Relaxed surfaces of PdCs8I6 (Fm-3m)

Miller indices refer to the conventional cell with roughly a = 15.2 Å. A slab's termination, or an adsorbate's site, needn't be the most stable one. Unless it was free, the lattice is the bulk crystal's, which may come from another functional.

A (100) slab (16 Cs, 12 I and 2 Pd atoms), relaxed in r2SCAN+rVV10 with the first 15 atoms held:
30
Lattice="10.8199 0 0 0 10.8199 0 0 0 28.2968" pbc="T T F"
I 5.41 0 12.456
Cs 3.016 3.016 12.456
Cs 7.803 3.016 12.456
I 0 5.41 12.456
Pd 5.41 5.41 12.456
Cs 3.016 7.803 12.456
Cs 7.803 7.803 12.456
Cs 5.41 5.41 15.841
Cs 5.41 0 16.281
I 2.705 2.705 16.281
I 8.115 2.705 16.281
Cs 0 5.41 16.281
I 2.705 8.115 16.281
I 8.115 8.115 16.281
Cs 0 0 16.722
Cs 0 0 8.165
Cs 5.41 0 8.663
I 2.655 2.655 8.653
I 8.165 2.655 8.653
Cs 0 5.41 8.663
I 2.655 8.165 8.653
I 8.165 8.165 8.653
Cs 5.41 5.41 9.009
Pd 0 0 19.945
I 5.41 0 20.142
Cs 2.339 2.339 20.09
Cs 8.481 2.339 20.09
I 0 5.41 20.142
Cs 2.339 8.481 20.09
Cs 8.481 8.481 20.09

A (211) slab (32 Cs, 24 I and 4 Pd atoms), relaxed in r2SCAN+rVV10 with the first 22 atoms held:
60
Lattice="10.8199 0 0 0 26.5033 0 0 0 28.8738" pbc="T T F"
Cs 5.41 6.88 12.516
Pd 0 0 12.875
I 5.41 0 12.875
Cs 0 6.626 12.875
I 5.41 13.252 12.875
Cs 0 19.877 12.875
Cs 5.41 19.623 13.235
Cs 2.394 1.954 14.257
Cs 8.426 1.954 14.257
I 2.705 8.834 14.437
I 8.115 8.834 14.437
I 2.705 22.086 14.437
I 8.115 22.086 14.437
Cs 3.016 15.715 14.617
Cs 7.803 15.715 14.617
Cs 0 24.549 15.639
I 0 4.417 15.999
Cs 5.41 11.043 15.999
I 0 17.669 15.999
Pd 5.41 17.669 15.999
Cs 5.41 24.295 15.999
Cs 0 10.789 16.358
I 8.039 0.2 8.248
Cs 3.005 7.149 8.43
Cs 7.902 7.154 8.508
Cs 10.708 17.736 8.965
I 9.185 14.133 9.116
I 0.129 21.739 9.701
Pd 5.408 8.716 9.797
I 0.067 8.901 9.832
Cs 5.789 15.504 9.82
Cs 5.493 2.148 9.886
Cs 10.688 1.918 10.141
Cs 7.931 11.037 10.986
I 2.684 4.431 11.086
I 8.099 4.498 11.236
Cs 3.049 10.821 11.161
Cs 8.486 24.361 11.242
I 2.829 17.46 11.267
I 8.058 17.82 11.493
Cs 2.326 24.32 11.487
Cs 7.736 19.853 17.387
I 2.648 26.352 17.381
I 8.238 0.209 17.607
I 2.689 13.171 17.637
Cs 3.076 19.811 17.632
Cs 8.459 6.848 17.713
I 8.094 13.238 17.788
Cs 2.521 6.632 17.888
Cs 5.278 15.751 18.733
I 5.477 8.768 19.042
Cs 0.083 15.521 18.987
Cs 0.38 2.165 19.054
Pd 10.817 8.953 19.077
I 5.539 22.433 19.172
I 3.775 3.535 19.758
Cs 5.298 26.437 19.909
Cs 2.492 10.515 20.366
Cs 8.415 10.52 20.444
I 2.629 17.469 20.626

A (100) slab (32 Cs, 24 I and 4 Pd atoms), relaxed in r2SCAN+rVV10 with the first 30 atoms held:
60
Lattice="10.8199 0 0 0 21.6399 0 0 0 31.6817" pbc="T T F"
I 5.41 0 12.456
Cs 3.016 3.016 12.456
Cs 7.803 3.016 12.456
I 0 5.41 12.456
Pd 5.41 5.41 12.456
Cs 3.016 7.803 12.456
Cs 7.803 7.803 12.456
I 5.41 10.82 12.456
Cs 3.016 13.836 12.456
Cs 7.803 13.836 12.456
I 0 16.23 12.456
Pd 5.41 16.23 12.456
Cs 3.016 18.623 12.456
Cs 7.803 18.623 12.456
Cs 5.41 5.41 15.841
Cs 5.41 16.23 15.841
Cs 5.41 0 16.281
I 2.705 2.705 16.281
I 8.115 2.705 16.281
Cs 0 5.41 16.281
I 2.705 8.115 16.281
I 8.115 8.115 16.281
Cs 5.41 10.82 16.281
I 2.705 13.525 16.281
I 8.115 13.525 16.281
Cs 0 16.23 16.281
I 2.705 18.935 16.281
I 8.115 18.935 16.281
Cs 0 0 16.722
Cs 0 10.82 16.722
Cs 0 0 7.956
Cs 5.41 10.82 8.522
Cs 5.41 0 8.601
Cs 0 5.575 8.551
Cs 0 16.065 8.551
I 2.604 2.597 8.749
I 8.216 2.597 8.749
I 2.604 19.043 8.749
I 8.216 19.043 8.749
I 2.843 7.976 8.789
I 7.977 7.976 8.789
I 2.843 13.664 8.789
I 7.977 13.664 8.789
Cs 5.41 5.303 8.914
Cs 5.41 16.337 8.914
Cs 2.425 2.435 19.983
Cs 8.395 2.435 19.983
Pd 0 10.82 19.99
Cs 2.425 19.205 19.983
Cs 8.395 19.205 19.983
Cs 2.342 8.492 20.05
Cs 8.478 8.492 20.05
Cs 2.342 13.148 20.05
Cs 8.478 13.148 20.05
I 5.41 10.82 20.218
I 5.41 0 20.266
I 0 5.351 20.253
I 0 16.289 20.253
Pd 0 0 20.387
Cs 0 0 23.508

A (311) slab (24 Cs, 18 I and 3 Pd atoms), relaxed in r2SCAN+rVV10 with the first 26 atoms held:
45
Lattice="10.8199 0 0 -5.41 17.9428 0 0 0 32.3949" pbc="T T F"
Cs 5.41 8.156 12.671
Cs -2.394 17.409 12.804
Cs 2.394 17.409 12.804
I 0 1.631 13.824
Pd 5.41 1.631 13.824
I -2.705 10.603 13.824
I 2.705 10.603 13.824
Cs 3.016 3.796 14.845
Cs 7.803 3.796 14.845
Cs 0 13.049 14.978
Cs 5.41 12.861 15.376
I 5.41 6.525 16.131
I -2.705 15.496 16.131
I 2.705 15.496 16.131
Cs 5.41 0.188 16.886
Cs 0 0 17.284
Cs 3.016 9.253 17.417
Cs 7.803 9.253 17.417
I 2.705 2.447 18.438
I 8.115 2.447 18.438
I 0 11.418 18.438
Pd 5.41 11.418 18.438
Cs -3.016 13.583 19.458
Cs 3.016 13.583 19.458
Cs 5.41 4.893 19.591
Cs 0 4.706 19.99
Cs 2.451 7.883 8.436
Cs 8.369 7.883 8.436
I 5.41 10.074 9.174
Pd 0 9.66 9.435
Cs -2.296 11.969 10.366
Cs 2.296 11.969 10.366
Cs 5.41 3.197 10.922
I 0 14.834 11.306
I 2.744 5.705 11.412
I 8.076 5.705 11.412
Cs 0 8.178 12.516
I 2.624 7.278 20.615
I 8.196 7.278 20.615
I 5.41 16.269 20.645
Cs 5.41 9.844 21.525
Cs 0 9.841 21.955
I -2.776 12.139 22.95
I 2.776 12.139 22.95
Cs 5.41 14.5 23.861

A (210) slab (24 Cs, 18 I and 3 Pd atoms), relaxed in r2SCAN+rVV10 with the first 15 atoms held:
45
Lattice="15.3017 0 0 -7.6508 17.1078 0 0 0 25.5249" pbc="T T F"
Cs 7.651 12.172 11.612
Cs 4.266 3.422 12.006
Pd 7.651 3.422 12.006
Cs 11.036 3.422 12.006
I -3.825 11.975 12.006
I 3.825 11.975 12.006
Cs 0 11.778 12.4
Cs 7.651 6.449 13.519
I 3.825 6.843 13.716
I 11.476 6.843 13.716
Cs -3.825 15.397 13.716
I 0 15.397 13.716
Cs 3.825 15.397 13.716
I 7.651 15.397 13.716
Cs 0 7.237 13.913
Cs 0 5.462 8.249
I 3.711 5.174 8.656
I 11.591 5.174 8.656
Cs -4.526 13.811 8.66
Cs 4.526 13.811 8.66
Cs 7.651 5.05 8.991
Pd 7.651 14.024 8.987
I 0 8.575 10.235
Cs 7.651 16.917 10.191
I 3.856 0.004 10.289
I 11.446 0.004 10.289
Cs 3.852 8.53 10.337
Cs 11.45 8.53 10.337
I 7.651 8.566 10.354
Cs 7.651 0.396 10.589
Cs 7.651 1.922 15.114
Pd 0 10.344 15.253
I 3.753 1.729 15.389
I 11.549 1.729 15.389
Cs -3.254 10.244 15.39
Cs 3.254 10.244 15.39
Cs 0 1.583 15.645
Cs 0 13.264 16.926
I 0 5.013 17.011
Cs 7.651 13.65 17.035
Cs 3.832 5.046 17.062
Cs 11.469 5.046 17.062
I 7.651 5.228 17.112
I -3.945 13.518 17.065
I 3.945 13.518 17.065
